Relaxed structures from a DFT study of gaseous ZrF4(NCMe); name: (acetonitrile)tetrafluorozirconium

They can include metastable forms and fragments. An ion may have rearranged or come apart. Learned potentials proposed many of the starting structures.

The neutral form of ZrF4(NCMe) (2 C, 4 F, 3 H, 1 N and 1 Zr atoms, singlet), relaxed in ωB97X-D3(BJ):
11
pbc="F F F"
Zr -0.205 1.885 -1.461
F -1.848 0.984 -1.873
F -0.371 3.401 -2.612
F 1.411 1.123 -2.163
F -0.098 2.777 0.235
C 0.226 -2.082 1.618
C 0.106 -0.943 0.718
N 0.01 -0.049 0.014
H -0.117 -1.795 2.612
H 1.27 -2.395 1.668
H -0.384 -2.905 1.244

The cation of ZrF4(NCMe) (2 C, 4 F, 3 H, 1 N and 1 Zr atoms, charge +1, doublet), relaxed in ωB97X-D3(BJ):
11
pbc="F F F"
Zr 1.058 -2.117 -0.551
F 0.599 -2.768 -2.237
F 2.902 -1.98 -0.311
F -0.302 1.824 -1.391
F 0.226 -3.044 0.838
C -0.969 1.65 0.884
C -0.327 1.079 -0.323
N 0.196 -0.07 -0.391
H -0.943 0.954 1.721
H -0.439 2.573 1.137
H -2.002 1.899 0.625

The anion of ZrF4(NCMe) (2 C, 4 F, 3 H, 1 N and 1 Zr atoms, charge -1, doublet), relaxed in ωB97X-D3(BJ):
11
pbc="F F F"
Zr -0.193 1.644 -1.218
F -2.092 1.337 -0.873
F -0.678 2.773 -2.774
F 0.969 0.579 -2.373
F 0.643 3.137 -0.284
C 0.209 -2.014 1.43
C 0.474 -0.529 1.281
N 0.222 0.218 0.365
H -0.433 -2.183 2.299
H 1.151 -2.536 1.614
H -0.272 -2.426 0.533

The neutral form of ZrF3(NCMe) (2 C, 3 F, 3 H, 1 N and 1 Zr atoms, doublet), relaxed in ωB97X-D3(BJ):
10
pbc="F F F"
Zr -2.498 -0.568 -0.123
F -1.859 -1.882 -1.398
F -4.092 -1.264 0.718
F -2.667 1.36 -0.249
C 2.335 0.498 0.207
C 0.915 0.189 0.113
N -0.2 -0.057 0.046
H 2.662 0.402 1.243
H 2.896 -0.197 -0.419
H 2.507 1.518 -0.138

The cation of ZrF3(NCMe) (2 C, 3 F, 3 H, 1 N and 1 Zr atoms, charge +1, singlet), relaxed in ωB97X-D3(BJ):
10
pbc="F F F"
Zr -2.378 -0.421 -0.318
F -2.58 -0.992 -2.081
F -2.841 -1.746 0.909
F -3.261 1.188 0.011
C 2.328 0.413 0.312
C 0.916 0.166 0.12
N -0.205 -0.03 -0.03
H 2.45 1.232 1.025
H 2.796 -0.494 0.701
H 2.775 0.683 -0.648

The anion of ZrF3(NCMe) (2 C, 3 F, 3 H, 1 N and 1 Zr atoms, charge -1, singlet), relaxed in ωB97X-D3(BJ):
10
pbc="F F F"
Zr -1.715 0.175 0.138
F -2.826 -0.186 -1.452
F -2.025 -1.525 1.161
F -2.376 1.523 1.414
C 1.875 -0.237 -0.109
C 0.415 0.135 -0.144
N -0.073 1.148 -0.742
H 2.48 0.466 -0.695
H 2.231 -0.247 0.927
H 2.014 -1.251 -0.497
